Relaxed structures: P-4m2 CdZnTe2(100) [zincblende (110)] on F-43m HfPdSn(110)

1 cell of CdZnTe2(100) on 1 of HfPdSn(110), with [010] along [1-10]; the film is strained by +0.6% and −1.2% in the plane and +0.6% along its normal. The learned potential PET-MAD placed the film on the substrate, for up to three pairs of terminations. DFT then relaxed up to 6 Å on each side of the interface, with the rest of the substrate held and the rest of the film rigid, and the same atoms of each slab alone.

The interface (5 Cd, 10 Hf, 10 Pd, 10 Sn, 10 Te and 5 Zn atoms), relaxed in r2SCAN+rVV10:
50
Lattice="4.4555 0 0 0 6.301 0 0 0 56" pbc="T T F"
Sn 2.23 6.199 6.682
Pd 0.001 1.553 6.962
Hf 2.232 3.116 6.994
Hf 0.002 0.003 9.063
Sn 0 3.163 9.113
Pd 2.227 4.73 9.138
Sn 2.228 0 11.34
Pd 0 1.575 11.34
Hf 2.228 3.151 11.34
Hf 0 0 13.568
Sn 0 3.151 13.568
Pd 2.228 4.726 13.568
Sn 2.228 0 15.796
Pd 0 1.575 15.796
Hf 2.228 3.151 15.796
Hf 0 0 18.023
Sn 0 3.151 18.023
Pd 2.228 4.726 18.023
Sn 2.228 0 20.251
Pd 0 1.575 20.251
Hf 2.228 3.151 20.251
Sn 4.455 3.149 22.483
Pd 2.227 4.727 22.477
Hf 4.455 6.298 22.474
Sn 2.226 0.023 24.674
Pd 4.454 1.57 24.716
Hf 2.226 3.158 24.73
Pd 2.226 4.778 26.838
Hf 4.454 0.046 26.932
Sn 4.454 3.2 26.935
Te 2.224 0.003 29.106
Zn 4.449 1.801 29.148
Cd 2.22 4.626 31.352
Te 4.448 2.934 31.47
Te 2.219 0.01 33.611
Zn 4.446 1.44 33.666
Te 4.446 2.922 35.86
Cd 2.218 4.628 35.86
Te 2.218 0.032 38.088
Zn 4.446 1.477 38.088
Te 4.446 2.922 40.317
Cd 2.218 4.628 40.317
Te 2.218 0.032 42.546
Zn 4.446 1.477 42.546
Te 4.446 2.922 44.774
Cd 2.218 4.628 44.774
Te 2.214 0.054 46.986
Zn 4.444 1.52 47.051
Cd 2.21 4.167 48.656
Te 4.438 2.731 49.371

The strained slab of P-4m2 CdZnTe2(100) [zincblende (110)] alone (5 Cd, 10 Te and 5 Zn atoms), relaxed in r2SCAN+rVV10:
20
Lattice="4.4555 0 0 0 6.301 0 0 0 33.6" pbc="T T F"
Te 2.212 6.227 6.579
Zn 4.438 1.038 7.385
Cd 2.214 4.669 8.916
Te 4.44 2.95 9.141
Te 2.212 0.005 11.248
Zn 4.441 1.452 11.331
Te 4.443 2.929 13.51
Cd 2.215 4.635 13.51
Te 2.215 0.04 15.738
Zn 4.443 1.485 15.738
Te 4.443 2.929 17.967
Cd 2.215 4.635 17.967
Te 2.215 0.04 20.195
Zn 4.443 1.485 20.195
Te 4.443 2.929 22.424
Cd 2.215 4.635 22.424
Te 2.211 0.062 24.636
Zn 4.441 1.528 24.701
Cd 2.207 4.175 26.306
Te 4.436 2.738 27.021

The interface (5 Cd, 10 Hf, 10 Pd, 10 Sn, 10 Te and 5 Zn atoms), relaxed in r2SCAN+rVV10:
50
Lattice="4.4555 0 0 0 6.301 0 0 0 56" pbc="T T F"
Sn 2.23 6.199 6.571
Pd 0.001 1.553 6.851
Hf 2.232 3.116 6.883
Hf 0.002 0.003 8.952
Sn 0 3.163 9.003
Pd 2.227 4.73 9.027
Sn 2.228 0 11.229
Pd 0 1.575 11.229
Hf 2.228 3.151 11.229
Hf 0 0 13.457
Sn 0 3.151 13.457
Pd 2.228 4.726 13.457
Sn 2.228 0 15.685
Pd 0 1.575 15.685
Hf 2.228 3.151 15.685
Hf 0 0 17.913
Sn 0 3.151 17.913
Pd 2.228 4.726 17.913
Sn 2.228 0 20.14
Pd 0 1.575 20.14
Hf 2.228 3.151 20.14
Sn 4.455 3.148 22.371
Pd 2.227 4.73 22.369
Hf 4.455 6.299 22.366
Sn 2.227 0.033 24.575
Pd 4.454 1.564 24.602
Hf 2.227 3.168 24.613
Pd 2.226 4.801 26.741
Sn 4.454 3.225 26.766
Hf 4.454 0.059 26.858
Te 2.224 6.201 29.1
Cd 4.45 1.934 29.185
Zn 2.221 4.851 31.385
Te 4.449 3.415 31.481
Te 2.22 6.286 33.637
Cd 4.448 1.672 33.685
Te 4.447 3.412 35.877
Zn 2.219 4.857 35.877
Te 2.219 0.001 38.106
Cd 4.447 1.706 38.106
Te 4.447 3.412 40.334
Zn 2.219 4.857 40.334
Te 2.219 0.001 42.563
Cd 4.447 1.706 42.563
Te 4.447 3.412 44.791
Zn 2.219 4.857 44.791
Te 2.218 0.069 46.954
Cd 4.448 1.799 47.13
Zn 2.212 4.449 48.696
Te 4.442 3.337 49.488

The strained slab of P-4m2 CdZnTe2(100) [zincblende (110)] alone (5 Cd, 10 Te and 5 Zn atoms), relaxed in r2SCAN+rVV10:
20
Lattice="4.4555 0 0 0 6.301 0 0 0 33.6" pbc="T T F"
Te 2.21 6.115 6.583
Cd 4.438 1.249 7.308
Zn 2.21 4.896 8.896
Te 4.438 3.434 8.981
Te 2.215 0.012 11.167
Cd 4.445 1.721 11.216
Te 4.439 3.447 13.406
Zn 2.211 4.892 13.406
Te 2.211 0.036 15.635
Cd 4.439 1.742 15.635
Te 4.439 3.447 17.863
Zn 2.211 4.892 17.863
Te 2.211 0.036 20.092
Cd 4.439 1.742 20.092
Te 4.439 3.447 22.32
Zn 2.211 4.892 22.32
Te 2.21 0.104 24.483
Cd 4.44 1.834 24.659
Zn 2.204 4.484 26.226
Te 4.434 3.372 27.017
